Relaxed surfaces of MoNb2Se2O13 (C2)

Miller indices refer to the conventional cell with roughly a = 12.8 Å, b = 7.2 Å, c = 14.0 Å, beta = 128.2°. A slab's termination, or an adsorbate's site, needn't be the most stable one. Unless it was free, the lattice is the bulk crystal's, which may come from another functional.

A (001) slab (2 Mo, 4 Nb, 26 O and 4 Se atoms), relaxed in r2SCAN+rVV10 with the first 16 atoms held:
36
Lattice="7.2533 0 0 -3.6267 6.4363 0 0 0 28.1254" pbc="T T F"
Nb 1.726 3.057 11.586
O 3.556 3.822 11.821
O 2.259 1.388 11.918
O 4.921 1.438 11.85
O -1.374 3.742 13.411
O 1.254 3.696 13.442
O -0.035 5.988 13.39
Se -0.055 0.141 13.952
Se -0.055 4.462 14.174
O 1.254 0.907 14.683
O 5.879 0.861 14.715
O 3.592 5.051 14.736
O 2.259 3.216 16.207
O 3.556 0.781 16.305
O 4.921 3.165 16.275
Nb 1.726 1.546 16.54
O 3.541 2.136 7.343
Se 3.561 2.207 8.917
O 4.903 3.008 9.526
O 3.607 0.662 9.611
O 2.212 2.944 9.575
O -1.358 5.314 11.101
O -0.087 2.827 11.182
O 1.318 5.228 11.184
Nb -1.885 3.619 11.432
Mo 3.856 0.102 11.522
Mo 3.856 4.502 16.604
Nb 5.369 0.984 16.693
O -0.087 1.776 16.944
O -2.308 5.811 16.941
O 2.269 5.725 17.024
O 3.607 3.941 18.514
O 4.903 1.595 18.6
O 2.212 1.659 18.55
Se 3.561 2.396 19.209
O 3.541 2.467 20.783

A (001) slab (4 Mo, 8 Nb, 52 O and 8 Se atoms), relaxed in r2SCAN+rVV10 with the first 44 atoms held:
72
Lattice="7.2533 0 0 -3.6267 6.4363 0 0 0 38.9205" pbc="T T F"
O -1.374 3.742 13.411
O 1.254 3.696 13.442
O -0.035 5.988 13.39
Se -0.055 0.141 13.952
Se -0.055 4.462 14.174
O 1.254 0.907 14.683
O 5.879 0.861 14.715
O 3.592 5.051 14.736
O 2.259 3.216 16.207
O 3.556 0.781 16.305
O 4.921 3.165 16.275
Nb 1.726 1.546 16.54
Mo 3.864 4.489 16.576
Nb 5.367 0.959 16.673
O -0.074 1.726 16.931
O -2.328 5.789 16.921
O 2.279 5.73 17.002
O -0.083 4.44 18.185
O 2.229 1.651 18.539
O 3.607 3.929 18.495
O 4.903 1.594 18.584
Se 3.573 2.397 19.164
Se -0.054 4.507 19.756
O 1.276 5.311 20.337
O -0.019 2.976 20.426
O -1.398 5.254 20.381
O 3.543 2.465 20.735
O 5.905 1.174 21.918
O 1.298 1.116 21.999
O 3.553 5.178 21.989
Nb 1.741 5.946 22.247
Mo 0.238 2.415 22.344
Nb -1.901 5.359 22.381
O 1.294 3.739 22.645
O -0.071 6.123 22.616
O -1.368 3.689 22.713
O -0.035 1.853 24.185
O -2.373 5.998 24.237
O 2.253 6.044 24.206
Se 3.572 2.443 24.747
Se -0.055 0.328 24.969
O 3.592 0.917 25.531
O 2.253 3.163 25.51
O 4.881 3.209 25.478
O 3.555 2.138 7.34
Se 3.573 2.209 8.914
O 4.902 3.027 9.526
O 3.624 0.668 9.61
O 2.218 2.944 9.57
O -1.35 5.321 11.102
O -0.082 2.847 11.177
O 1.319 5.237 11.189
Nb -1.888 3.632 11.436
Mo 3.862 0.119 11.531
Nb 1.73 3.068 11.569
O 4.933 1.458 11.845
O 3.549 3.841 11.833
O 2.269 1.38 11.915
O -1.358 5.524 27.005
O -0.077 3.064 27.088
O 1.307 5.446 27.076
Mo 3.862 0.35 27.389
Nb -1.897 3.837 27.352
Nb 1.738 3.273 27.485
O 4.946 1.667 27.732
O 3.544 4.058 27.744
O 2.276 1.584 27.818
O -0.003 6.237 29.31
O 1.276 3.878 29.395
O -1.408 3.961 29.351
Se -0.053 4.696 30.006
O -0.072 4.767 31.58
